Relaxed point defects in Li3Ga3N4 (I-42m)

Each is one defect in a periodic cell, named by the atoms that it adds and removes. Nearby atoms may have rearranged, and its site needn't be the most stable one. Unless it was free, the lattice is the bulk crystal's, which may come from another functional.

N in place of one Ga atom (Ga29Li30N41, charge -3, atomic moments summing to 0.7 μB), loosely relaxed in r2SCAN:
100
Lattice="-9.1901 4.595 0 -4.595 -9.1901 0 4.595 0 9.4209" pbc="T T T"
Li -4.558 -9.068 0.018
Li -11.396 -4.65 0.001
Li -2.365 -4.603 0.045
Li -9.281 -2.276 0.034
Ga -6.944 -2.294 0.019
Li -4.622 -2.345 0.02
Ga -2.302 -2.3 0.007
Li -9.216 0.012 0.05
Li -6.897 -0.016 0.016
Li -4.564 -0.032 0.014
Li -2.237 0.024 0.003
Li -9.166 2.328 0.024
N -10.214 -5.897 1.112
N -6.004 -5.568 1.105
N -12.311 -3.625 1.206
N -3.429 -3.426 1.182
N -8.124 -3.341 1.183
N -10.446 -1.164 1.188
N -5.794 -1.212 1.189
N -1.163 -1.217 1.176
N -7.956 1.188 1.176
N -3.303 1.156 1.15
N -4.015 -7.667 2.07
Li -4.335 -5.734 2.06
Li -6.044 -7.127 2.206
Ga -7.03 -4.531 2.339
Ga -4.481 2.196 2.332
Ga -11.164 -4.765 2.362
Ga -2.186 -4.452 2.43
Ga -4.673 -2.404 2.388
Ga -9.247 -2.23 2.384
Ga -2.399 -0.222 2.402
Ga -6.87 -0.011 2.375
Ga -9.083 2.343 2.372
N -7.961 3.554 3.445
N -5.652 1.069 3.541
N -8.103 -5.727 3.557
N -3.26 -5.465 3.618
N -5.765 -3.557 3.558
N -10.252 -3.486 3.573
N -1.003 -3.337 3.578
N -3.569 -1.279 3.572
N -8.09 -1.067 3.566
N -1.543 0.908 3.631
Ga 0.255 0.709 3.884
Li -2.35 -6.809 4.698
Ga -4.561 -4.763 4.735
Li -6.875 -4.678 4.698
Li -4.659 -2.418 4.746
Li -6.917 -2.325 4.727
Ga -4.534 -0.058 4.739
Li -6.849 -0.012 4.738
Li 2.261 -0.037 4.733
Li -6.88 2.292 4.69
Li -4.569 2.267 4.716
Ga -9.181 -4.594 4.77
Li -2.234 -4.469 4.785
Ga 0.046 -4.466 4.761
Li -2.317 -2.338 4.817
Li -9.214 -2.244 4.767
Li -0.008 -1.801 4.756
Li -2.137 -0.221 4.843
Li -2.237 2.181 4.835
N -3.488 -8.089 5.754
N -5.766 -5.709 5.914
N -1.06 -5.639 5.92
N -8.081 -3.471 5.915
N -3.538 -3.506 5.942
N 1.176 -3.43 5.925
N -5.71 -1.132 5.904
N -5.705 3.456 5.893
N -3.516 1.071 5.957
N -1.229 -1.241 6.062
Ga -4.604 -6.956 6.876
Ga 2.225 -0.012 7.026
Ga -6.895 -4.585 7.068
Ga -2.319 -4.597 7.076
Ga -4.589 -2.305 7.099
Ga -0.062 -2.306 7.089
Ga -2.292 -0.063 7.109
Ga -6.863 0.018 7.087
Ga -4.595 2.279 7.09
Ga -0.004 -6.875 7.161
N -1.195 -8.049 8.187
N -3.42 -5.822 8.162
N -8.001 -1.144 8.24
N -1.157 1.141 8.233
N -5.806 -3.402 8.264
N -1.237 -3.422 8.297
N -3.478 -1.173 8.326
N 1.181 -1.199 8.274
N -5.774 1.183 8.292
N -3.388 3.405 8.276
Li -4.485 -6.967 9.32
Ga -2.155 -6.825 9.309
Li -0.116 -4.686 9.329
Li -4.595 -4.626 9.345
Li -2.458 -4.545 9.399
Ga -7.004 -2.303 9.379
Ga -2.234 2.259 9.383

Li in place of one N atom (Ga30Li31N39, charge +2), loosely relaxed in r2SCAN:
100
Lattice="-9.1901 4.595 0 -4.595 -9.1901 0 4.595 0 9.4209" pbc="T T T"
Li -9.21 -0.017 0.007
Li -2.284 0.001 0
N -10.311 -5.861 1.144
N -5.855 -5.718 1.138
N -8.015 -3.396 1.146
N -3.418 -3.38 1.153
N -10.456 -1.251 1.223
N -5.792 -1.185 1.159
N -1.156 -1.177 1.156
N -8.004 1.18 1.169
N -3.379 1.161 1.157
Ga -2.311 -4.46 2.336
Ga -9.075 -2.269 2.332
Ga -4.618 -2.279 2.345
Ga -6.871 0.011 2.344
Ga -2.301 -0.046 2.339
Ga -9.188 2.286 2.335
Ga -4.899 -6.71 2.434
Ga -6.948 -4.532 2.356
Ga -4.507 2.216 2.362
Li -2.371 -6.964 2.486
Ga -11.267 -4.923 2.466
N -8.087 -5.696 3.534
N -3.502 -5.727 3.503
N -10.321 -3.497 3.51
N -5.709 -3.49 3.528
N -1.108 -3.472 3.53
N -8.064 -1.107 3.534
N -3.486 -1.116 3.529
N 1.13 -1.128 3.532
N -5.695 1.115 3.532
N -1.128 1.12 3.527
Li -4.581 -6.903 4.739
Ga -9.186 -4.605 4.745
Li -6.893 -4.598 4.701
Ga -4.608 -4.587 4.728
Li -2.29 -4.594 4.695
Li -9.184 -2.295 4.697
Li -6.883 -2.298 4.718
Li -4.595 -2.295 4.694
Li -2.298 -2.295 4.711
Li 0.001 -2.301 4.702
Ga -9.184 0.002 4.708
Li -6.888 -0.007 4.7
Ga -4.593 -0.002 4.714
Li -2.306 -0.004 4.7
Ga 0.003 0.004 4.706
Li -6.888 2.28 4.748
Li -4.615 2.294 4.712
Li -2.315 2.302 4.745
Li -2.315 -9.168 4.754
Li -2.299 -6.894 4.882
N -3.492 -8.085 5.893
N -5.711 -5.715 5.873
N -1.107 -5.701 5.872
N -8.08 -3.477 5.873
N -3.486 -3.49 5.865
N 1.111 -3.485 5.872
N -5.709 -1.113 5.874
N -1.107 -1.109 5.856
N -3.484 1.114 5.878
N -5.712 3.486 5.89
Ga -4.595 -2.284 7.05
Ga -4.613 -6.897 7.068
Ga -6.898 -4.599 7.055
Ga -2.299 -4.588 7.052
Ga -9.187 -2.293 7.054
Ga 0.002 -2.295 7.053
Ga -6.882 0.01 7.051
Ga -2.301 -0.008 7.054
Ga 2.293 -0.008 7.08
Ga -4.593 2.284 7.066
N -3.421 -5.784 8.23
N -5.777 -3.427 8.233
N -1.192 -3.402 8.233
N -8.02 -1.171 8.231
N -3.427 -1.186 8.241
N 1.189 -1.184 8.242
N -1.188 1.165 8.238
N -1.171 -7.987 8.255
N -5.776 1.174 8.252
N -3.392 3.414 8.257
Li -9.187 -4.597 9.334
Ga -2.327 -6.895 9.379
Li -0.057 -6.745 9.398
Li -6.761 -4.656 9.407
Li -4.564 -4.612 9.396
Li -2.324 -4.58 9.398
Li 2.27 -4.628 9.408
Li -0.013 -4.54 9.398
Ga -6.964 -2.361 9.358
Li -4.638 -2.314 9.404
Ga -2.302 -2.288 9.386
Li -0.002 -2.274 9.41
Ga 2.305 -2.295 9.392
Li -2.317 -0.016 9.412
Li 0.001 -0.016 9.407
Li -0.004 2.243 9.412
Li -4.593 2.288 9.415
Ga -2.304 2.255 9.387

Li in place of one N atom (Ga30Li31N39, charge +4), loosely relaxed in r2SCAN:
100
Lattice="-9.1901 4.595 0 -4.595 -9.1901 0 4.595 0 9.4209" pbc="T T T"
Li -4.614 -6.731 0.009
Li -11.347 -4.63 0.012
Li -2.321 0.02 0.015
Li -9.18 2.236 0.004
Li -4.59 2.221 0.003
N -10.297 -5.86 1.142
N -5.844 -5.697 1.137
N -8.013 -3.397 1.137
N -3.43 -3.363 1.153
N -10.586 -1.376 1.176
N -5.789 -1.18 1.159
N -1.141 -1.167 1.152
N -8.011 1.169 1.166
N -3.355 1.164 1.162
Ga -2.378 -4.461 2.343
Ga -9.097 -2.314 2.328
Ga -4.622 -2.26 2.343
Ga -2.286 -0.053 2.343
Ga -6.877 0.004 2.33
Ga -9.195 2.268 2.328
Ga -6.974 -4.474 2.363
Ga -4.455 2.181 2.372
Li -2.417 -7.003 2.564
Ga -5.105 -6.554 2.598
Ga -11.14 -5.116 2.6
N -8.073 -5.692 3.538
N -3.534 -5.731 3.51
N -10.326 -3.535 3.51
N -5.705 -3.487 3.532
N -1.124 -3.496 3.504
N -8.087 -1.124 3.507
N -3.485 -1.104 3.525
N 1.125 -1.132 3.532
N -5.697 1.127 3.524
N -1.119 1.123 3.535
Li -6.884 -4.597 4.695
Li -2.295 -4.588 4.699
Li -9.174 -2.303 4.686
Li -6.884 -2.299 4.727
Li -4.598 -2.282 4.671
Li -2.299 -2.291 4.687
Li -0.029 -2.309 4.696
Ga -9.192 -0.006 4.687
Li -6.895 -0.022 4.672
Ga -4.591 0.007 4.71
Li -2.309 -0.005 4.706
Ga 0.009 0.005 4.73
Li -4.623 2.296 4.718
Li -2.316 -9.135 4.791
Li -4.535 -6.907 4.791
Ga -9.17 -4.613 4.785
Ga -4.613 -4.568 4.768
Li -6.893 2.275 4.78
Li -2.317 2.296 4.796
Li -2.296 -6.892 4.913
N -3.484 -8.087 5.916
N -5.702 -5.724 5.88
N -1.111 -5.701 5.86
N -8.072 -3.476 5.89
N -3.463 -3.476 5.858
N 1.099 -3.48 5.853
N -5.706 -1.103 5.879
N -1.11 -1.107 5.854
N -3.488 1.113 5.89
N -5.71 3.485 5.91
Ga -0.034 -6.887 7.029
Ga -6.899 -4.642 7.036
Ga -4.512 -2.255 7.005
Ga -0.006 -2.289 7.05
Ga -6.867 0.086 7.006
Ga -4.607 -6.9 7.092
Ga -2.286 -4.588 7.054
Ga -2.287 0.005 7.056
Ga 2.283 -0.016 7.094
Ga -4.588 2.271 7.069
N -3.41 -5.783 8.234
N 1.129 -5.727 8.196
N -5.739 -3.467 8.195
N -1.186 -3.4 8.229
N -3.42 -1.189 8.245
N 1.188 -1.177 8.246
N -1.186 1.168 8.248
N -1.148 -7.966 8.274
N -5.787 1.175 8.26
N -3.374 3.422 8.274
Ga -6.755 -2.158 8.981
Li -4.712 4.464 9.17
Ga -2.316 -6.882 9.384
Li -4.546 -4.647 9.408
Li -2.329 -4.572 9.391
Li -0.04 -4.511 9.411
Li 2.188 -4.543 9.414
Li -4.551 -2.398 9.396
Ga -2.273 -2.283 9.386
Li 0.008 -2.256 9.405
Ga 2.306 -2.268 9.401
Li -4.621 -0.038 9.405
Li -2.317 -0.015 9.409
Li -0.005 -0.014 9.413
Ga -2.297 2.253 9.4

Li in place of one N atom (Ga30Li31N39, charge -2), loosely relaxed in r2SCAN:
100
Lattice="-9.1901 4.595 0 -4.595 -9.1901 0 4.595 0 9.4209" pbc="T T T"
Li -4.607 -2.262 0
Ga -2.282 -2.317 0.004
Li -11.517 -0.12 0.007
Li -9.217 0.01 0.042
Li -9.159 2.417 0.011
Li -13.54 -4.361 0.226
N -10.236 -5.935 1.124
N -5.936 -5.653 1.125
N -8.042 -3.362 1.162
N -3.43 -3.385 1.167
N -10.47 -1.243 1.226
N -5.791 -1.178 1.168
N -1.166 -1.212 1.203
N -3.361 1.125 1.156
N -7.996 1.176 1.172
Ga -4.844 -7.115 2.186
Ga -11.637 -4.799 2.198
Ga -6.948 -4.566 2.338
Ga -4.528 2.251 2.332
Li -2.464 -7.021 2.431
Ga -2.338 -4.529 2.366
Ga -9.151 -2.281 2.365
Ga -4.629 -2.302 2.357
Ga -2.307 -0.052 2.372
Ga -6.876 0.025 2.358
Ga -9.178 2.276 2.38
N -8.088 -5.7 3.546
N -5.722 -3.481 3.536
N -1.116 -3.485 3.541
N -8.051 -1.089 3.546
N -3.516 -1.143 3.542
N -5.689 1.111 3.542
N -3.42 -5.682 3.578
N -10.281 -3.412 3.578
N 1.077 -1.234 3.644
N -1.261 1.046 3.653
Li -4.589 -6.913 4.575
Li -11.512 -4.572 4.603
Ga -9.2 -4.565 4.7
Li -6.886 -4.617 4.697
Ga -4.572 -4.608 4.687
Li -2.27 -4.588 4.718
Li -9.162 -2.27 4.736
Li -6.881 -2.295 4.721
Li -4.615 -2.309 4.71
Li -2.311 -2.311 4.696
Li -0.056 -2.322 4.745
Li -2.345 -0.055 4.75
Ga -9.177 0.012 4.713
Li -6.89 0.011 4.717
Ga -4.603 0 4.713
Ga -0.037 -0.034 4.715
Li -4.616 2.315 4.705
Li -6.896 2.297 4.751
Li -2.322 2.28 4.754
Li -2.28 -6.875 4.859
N -5.702 -5.713 5.84
N -3.499 -8.095 5.86
N -1.082 -5.682 5.897
N -8.052 -3.476 5.875
N -3.456 -3.472 5.855
N 1.115 -3.461 5.875
N -5.699 -1.1 5.877
N -1.144 -1.139 5.909
N -3.507 1.108 5.896
N -5.696 3.497 5.882
Ga -4.61 -6.893 7.009
Ga 2.304 0.014 7.045
Ga -6.869 -4.576 7.056
Ga -2.295 -4.588 7.052
Ga -9.143 -2.299 7.08
Ga -4.558 -2.294 7.052
Ga 0.008 -2.289 7.071
Ga -6.879 0.043 7.065
Ga -2.308 -0.001 7.072
Ga -4.572 2.315 7.08
N -5.668 -3.431 8.146
N -1.176 -7.973 8.228
N -3.419 -5.797 8.195
N -1.214 -3.373 8.246
N 1.212 -1.192 8.249
N -8.016 -1.072 8.165
N -1.168 1.145 8.218
N -3.347 3.397 8.239
N -3.432 -1.158 8.26
N -5.753 1.2 8.267
Ga -7.094 -2.507 9.273
Ga -2.312 -6.887 9.4
Li -0.071 -6.604 9.384
Li -6.624 -4.678 9.365
Li -4.535 -4.623 9.413
Li -2.362 -4.56 9.383
Li -0.035 -4.504 9.419
Li -4.736 -2.295 9.419
Ga -2.341 -2.276 9.416
Li -2.3 -0.004 9.418
Li 0.047 -0.022 9.408
Li 2.467 -0.004 9.419
Li 0.034 2.202 9.366
Ga -2.262 2.262 9.41

Li in place of one N atom (Ga30Li31N39, charge +3, atomic moments summing to 0.5 μB), loosely relaxed in r2SCAN:
100
Lattice="-9.1901 4.595 0 -4.595 -9.1901 0 4.595 0 9.4209" pbc="T T T"
Li -4.626 -6.748 0.006
Li -11.361 -4.635 0.01
Li -2.295 0.01 0.009
N -10.302 -5.863 1.141
N -5.855 -5.704 1.138
N -8.018 -3.392 1.138
N -3.424 -3.375 1.153
N -10.506 -1.298 1.2
N -5.79 -1.184 1.16
N -1.148 -1.173 1.157
N -8.008 1.174 1.167
N -3.364 1.163 1.16
Ga -2.34 -4.464 2.336
Ga -9.088 -2.284 2.329
Ga -4.618 -2.27 2.343
Ga -2.295 -0.054 2.341
Ga -6.873 0.008 2.338
Ga -9.192 2.272 2.332
Ga -6.97 -4.494 2.359
Ga -4.481 2.194 2.367
Li -2.412 -7.002 2.487
Ga -5.025 -6.614 2.532
Ga -11.188 -5.041 2.547
N -8.081 -5.695 3.533
N -3.52 -5.734 3.5
N -10.327 -3.518 3.504
N -5.708 -3.489 3.528
N -1.116 -3.487 3.518
N -8.076 -1.115 3.522
N -3.485 -1.11 3.528
N 1.128 -1.132 3.534
N -5.695 1.118 3.529
N -1.126 1.121 3.532
Li -6.889 -4.597 4.698
Ga -4.612 -4.577 4.747
Li -2.294 -4.594 4.695
Li -9.181 -2.299 4.692
Li -6.885 -2.299 4.723
Li -4.596 -2.289 4.682
Li -2.298 -2.294 4.699
Li -0.014 -2.306 4.699
Ga -9.188 -0.003 4.701
Li -6.892 -0.015 4.687
Ga -4.592 0.001 4.715
Li -2.308 -0.005 4.704
Ga 0.007 0.005 4.719
Li -4.62 2.295 4.715
Li -2.316 -9.152 4.78
Li -4.559 -6.906 4.772
Ga -9.178 -4.61 4.764
Li -6.89 2.275 4.768
Li -2.318 2.3 4.772
Li -2.299 -6.895 4.883
N -3.487 -8.084 5.905
N -5.706 -5.718 5.877
N -1.112 -5.704 5.865
N -8.078 -3.478 5.88
N -3.474 -3.485 5.86
N 1.105 -3.484 5.864
N -5.708 -1.11 5.876
N -1.107 -1.107 5.854
N -3.485 1.114 5.884
N -5.71 3.487 5.9
Ga -0.015 -6.887 7.044
Ga -6.9 -4.621 7.048
Ga -4.556 -2.271 7.027
Ga -6.871 0.043 7.03
Ga -4.611 -6.898 7.082
Ga -2.293 -4.588 7.052
Ga 0 -2.292 7.052
Ga -2.294 -0.002 7.054
Ga 2.289 -0.011 7.09
Ga -4.591 2.278 7.068
N -3.416 -5.784 8.231
N -5.755 -3.444 8.209
N -1.188 -3.403 8.23
N -3.421 -1.187 8.24
N 1.189 -1.181 8.246
N -8.039 -1.149 8.211
N -1.186 1.166 8.243
N -1.161 -7.979 8.263
N -5.782 1.178 8.255
N -3.386 3.417 8.264
Ga -6.863 -2.263 9.175
Li -4.638 4.543 9.271
Ga -2.321 -6.889 9.377
Li -4.558 -4.625 9.397
Li -2.329 -4.576 9.394
Li 2.238 -4.578 9.409
Li -0.025 -4.528 9.402
Li -4.588 -2.343 9.398
Ga -2.286 -2.285 9.382
Li 0.003 -2.266 9.408
Ga 2.305 -2.281 9.398
Li -4.615 -0.022 9.409
Li -2.313 -0.016 9.41
Li 0.001 -0.016 9.411
Li 0 2.233 9.418
Li -4.59 2.271 9.419
Ga -2.302 2.254 9.39

Li in place of one N atom (Ga30Li31N39, charge +1, atomic moments summing to 0.6 μB), loosely relaxed in r2SCAN:
100
Lattice="-9.1901 4.595 0 -4.595 -9.1901 0 4.595 0 9.4209" pbc="T T T"
Ga -11.615 -2.386 0.018
Li -9.269 -2.312 0.001
Li -9.215 -0.019 0.021
N -10.269 -5.92 1.139
N -5.904 -5.68 1.132
N -8.028 -3.384 1.151
N -3.418 -3.378 1.159
N -10.466 -1.254 1.242
N -5.793 -1.185 1.163
N -1.149 -1.183 1.158
N -3.372 1.143 1.155
N -8.007 1.168 1.17
Ga -4.825 -6.746 2.32
Ga -11.344 -4.839 2.333
Ga -2.318 -4.466 2.35
Ga -2.286 -0.041 2.337
Ga -9.172 2.293 2.345
Ga -6.958 -4.543 2.353
Ga -9.086 -2.278 2.355
Ga -4.618 -2.279 2.351
Ga -6.87 0.014 2.351
Ga -4.522 2.219 2.352
Li -2.365 -6.966 2.519
N -8.087 -5.702 3.537
N -3.489 -5.707 3.519
N -10.297 -3.474 3.538
N -5.713 -3.484 3.53
N -1.106 -3.47 3.536
N -8.058 -1.102 3.542
N -3.481 -1.118 3.533
N 1.134 -1.147 3.544
N -5.69 1.103 3.54
N -1.12 1.122 3.511
Li -2.306 -9.184 4.692
Li -4.586 -6.902 4.682
Ga -9.189 -4.597 4.728
Li -6.896 -4.603 4.701
Ga -4.606 -4.591 4.72
Li -2.289 -4.591 4.704
Li -9.174 -2.289 4.711
Li -6.88 -2.299 4.721
Li -4.593 -2.298 4.704
Li -2.298 -2.292 4.715
Li 0.001 -2.302 4.708
Ga -9.181 0.006 4.711
Li -6.884 -0.003 4.709
Ga -4.59 -0.005 4.717
Li -2.299 0.005 4.698
Ga 0.006 -0.002 4.685
Li -6.885 2.285 4.734
Li -4.612 2.298 4.708
Li -2.309 2.301 4.719
Li -2.289 -6.893 4.889
N -3.492 -8.088 5.877
N -5.714 -5.715 5.866
N -1.1 -5.694 5.881
N -8.073 -3.481 5.877
N -3.494 -3.487 5.876
N 1.115 -3.483 5.879
N -5.708 -1.115 5.88
N -1.11 -1.11 5.857
N -3.482 1.113 5.877
N -5.704 3.487 5.889
Ga -4.619 -6.904 7.048
Ga -6.9 -4.599 7.058
Ga -2.3 -4.589 7.056
Ga -9.175 -2.297 7.057
Ga -4.612 -2.292 7.065
Ga 0.003 -2.29 7.055
Ga -6.883 0.004 7.061
Ga -2.307 -0.015 7.052
Ga 2.295 -0.003 7.062
Ga -4.588 2.29 7.068
N -3.427 -5.79 8.217
N -1.199 -3.391 8.235
N -8.02 -1.169 8.235
N -3.438 -1.186 8.247
N 1.196 -1.186 8.241
N -1.188 1.149 8.227
N -1.171 -7.982 8.253
N -5.802 -3.426 8.252
N -5.773 1.173 8.257
N -3.386 3.409 8.263
Ga -2.336 -6.891 9.389
Li -0.102 -6.675 9.37
Li -6.718 -4.69 9.396
Li -9.148 -4.56 9.397
Li -4.565 -4.626 9.414
Li -2.348 -4.571 9.394
Li 2.27 -4.644 9.417
Li -0.024 -4.522 9.411
Ga -2.316 -2.286 9.396
Li -0.006 -2.269 9.413
Ga 2.308 -2.298 9.398
Li -2.318 -0.019 9.411
Li 0.008 -0.023 9.408
Li 2.334 -0.001 9.411
Ga -2.288 2.244 9.4
Li 0.005 2.215 9.393
Li -4.583 2.298 9.419

Li in place of one N atom (Ga30Li31N39, charge -1, atomic moments summing to 0.7 μB), loosely relaxed in r2SCAN:
100
Lattice="-9.1901 4.595 0 -4.595 -9.1901 0 4.595 0 9.4209" pbc="T T T"
Li -9.145 -4.63 0.003
Li -4.629 -4.506 0.004
Ga -11.688 -2.467 0.002
Li -9.318 -2.305 0.003
Li -11.518 -0.096 0.002
Li -9.219 -0.003 0.033
Li -9.164 2.372 0.003
Li -13.612 -4.438 0.156
N -10.238 -5.951 1.13
N -5.941 -5.655 1.13
N -8.041 -3.368 1.159
N -3.424 -3.38 1.165
N -10.487 -1.265 1.241
N -5.792 -1.181 1.164
N -1.149 -1.195 1.179
N -3.361 1.122 1.152
N -8.005 1.166 1.169
Ga -4.77 -6.904 2.2
Ga -11.521 -4.783 2.202
Ga -6.961 -4.557 2.345
Ga -4.526 2.229 2.338
Ga -2.336 -4.507 2.363
Ga -9.128 -2.286 2.368
Ga -4.623 -2.288 2.356
Ga -6.875 0.02 2.355
Ga -2.284 -0.042 2.353
Ga -9.169 2.285 2.366
Li -2.41 -7.008 2.515
N -8.089 -5.703 3.543
N -5.72 -3.479 3.535
N -1.114 -3.481 3.537
N -8.055 -1.092 3.545
N -3.495 -1.131 3.538
N -5.689 1.102 3.543
N -3.458 -5.683 3.56
N -10.273 -3.431 3.578
N 1.105 -1.206 3.599
N -1.187 1.087 3.571
Li -4.591 -6.909 4.61
Li -11.5 -4.586 4.619
Ga -9.194 -4.577 4.712
Li -6.892 -4.613 4.698
Ga -4.59 -4.599 4.707
Li -2.282 -4.586 4.717
Li -9.16 -2.275 4.732
Li -6.879 -2.297 4.72
Li -4.602 -2.303 4.71
Li -2.306 -2.3 4.708
Li -0.03 -2.313 4.729
Ga -9.181 0.01 4.712
Li -6.887 0.006 4.716
Ga -4.595 -0.004 4.714
Li -2.316 -0.016 4.719
Ga -0.013 -0.023 4.684
Li -6.891 2.291 4.741
Li -4.614 2.308 4.704
Li -2.312 2.29 4.722
Li -2.281 -6.883 4.886
N -3.498 -8.095 5.861
N -5.712 -5.716 5.85
N -1.09 -5.685 5.893
N -8.058 -3.48 5.877
N -3.478 -3.475 5.872
N 1.115 -3.472 5.879
N -5.704 -1.107 5.878
N -1.129 -1.125 5.881
N -3.493 1.111 5.884
N -5.698 3.491 5.885
Ga -4.618 -6.903 7.02
Ga 2.3 0.008 7.045
Ga -6.884 -4.583 7.057
Ga -2.299 -4.589 7.056
Ga -9.148 -2.3 7.068
Ga -4.599 -2.296 7.065
Ga 0.004 -2.288 7.062
Ga -6.885 0.015 7.067
Ga -2.311 -0.014 7.06
Ga -4.578 2.305 7.074
N -1.173 -7.975 8.238
N -3.426 -5.797 8.202
N -5.74 -3.428 8.2
N -1.209 -3.379 8.244
N 1.208 -1.191 8.244
N -8.018 -1.12 8.197
N -1.179 1.139 8.217
N -3.442 -1.173 8.256
N -5.764 1.185 8.264
N -3.364 3.4 8.25
Li -0.107 -6.609 9.346
Ga -2.328 -6.89 9.4
Li -6.649 -4.696 9.359
Li -2.365 -4.564 9.389
Ga -2.335 -2.281 9.41
Li -0.009 -2.261 9.418
Ga 2.313 -2.309 9.416
Li -2.308 -0.013 9.413
Li 0.034 -0.025 9.408
Li 2.419 -0.004 9.407
Ga -2.27 2.25 9.41
Li 0.021 2.197 9.374

Li in place of one Ga atom (Ga29Li31N40, charge -2), relaxed in r2SCAN:
100
Lattice="-9.1901 4.595 0 -4.595 -9.1901 0 4.595 0 9.4209" pbc="T T T"
Li -4.598 -6.881 0.014
Li -11.491 -4.599 0.005
Li -6.901 -4.593 0.005
Li -9.2 -2.302 0.003
Li -9.19 2.288 0.003
N -10.365 -5.781 1.146
N -1.184 -1.192 1.148
N -8 1.166 1.149
N -3.423 1.188 1.147
N -5.786 -5.76 1.159
N -12.598 -3.407 1.151
N -8.016 -3.405 1.179
N -3.41 -3.417 1.166
N -10.379 -1.182 1.165
N -5.782 -1.196 1.168
Ga -6.889 0.007 2.346
Ga -4.595 2.299 2.339
Ga -4.631 -6.934 2.371
Ga -11.526 -4.629 2.367
Ga -6.901 -4.603 2.356
Ga -2.301 -4.596 2.362
Ga -9.205 -2.295 2.362
Ga -4.584 -2.3 2.354
Ga -2.257 0.032 2.362
Ga -9.155 2.335 2.367
N -8.109 -5.691 3.537
N -3.482 -5.722 3.535
N -10.324 -3.465 3.535
N -5.71 -3.5 3.539
N -1.115 -3.473 3.53
N -8.078 -1.096 3.54
N -3.464 -1.132 3.529
N -5.678 1.092 3.528
N -1.149 1.142 3.482
N -8.04 3.446 3.482
Li -4.601 -7.083 4.708
Li -2.309 -6.895 4.749
Ga -4.609 -4.657 4.709
Ga -9.255 -4.584 4.708
Li -6.928 -4.607 4.712
Li -2.3 -4.596 4.708
Ga 0.01 -4.532 4.708
Li -9.206 -2.265 4.71
Li -6.894 -2.299 4.707
Li -4.59 -2.33 4.703
Li -2.286 -2.298 4.742
Li -0.001 -2.109 4.706
Li -6.862 0.01 4.705
Ga -4.534 -0.012 4.701
Li -2.112 -0.011 4.702
Li 0.001 -0.002 4.708
Li 2.107 0.005 4.707
Li -6.895 2.309 4.67
Li -4.602 2.296 4.707
Li -2.295 2.28 4.67
N -3.449 -8.042 5.933
N -5.727 -5.726 5.883
N -1.094 -5.676 5.884
N -8.095 -3.481 5.878
N -3.503 -3.51 5.879
N 1.13 -3.464 5.881
N -1.148 -1.151 5.93
N -5.692 -1.113 5.874
N -3.473 1.112 5.882
N -5.721 3.48 5.886
Ga -4.565 -6.935 7.046
Ga -0.033 -2.258 7.046
Ga -2.259 -0.037 7.042
Ga 2.257 0.034 7.049
Ga -0.007 -6.887 7.068
Ga -6.897 -4.61 7.061
Ga -2.3 -4.593 7.07
Ga -4.593 -2.303 7.062
Ga -6.891 0.012 7.056
Ga -4.596 2.296 7.056
N -5.788 -3.412 8.245
N -7.999 -1.178 8.244
N -5.778 1.178 8.25
N -3.414 3.406 8.25
N -1.171 -7.993 8.266
N -3.411 -5.762 8.259
N -1.19 -3.422 8.268
N -3.429 -1.199 8.262
N 1.184 -1.19 8.264
N -1.189 1.178 8.257
Li 0 -9.189 9.418
Li -4.597 -6.889 9.397
Ga -2.301 -6.884 9.419
Li -4.598 -4.596 9.417
Li -0.004 -4.594 9.419
Li 2.294 -4.593 9.419
Ga -6.9 -2.3 9.419
Ga -2.305 -2.304 9.42
Li -0.002 -2.306 9.409
Ga 2.298 -2.292 9.416
Li -4.595 -0.007 9.417
Li -2.307 -0.008 9.4
Li -0.001 -0.002 9.417
Li 2.295 0.002 9.416
Ga -2.292 2.288 9.413
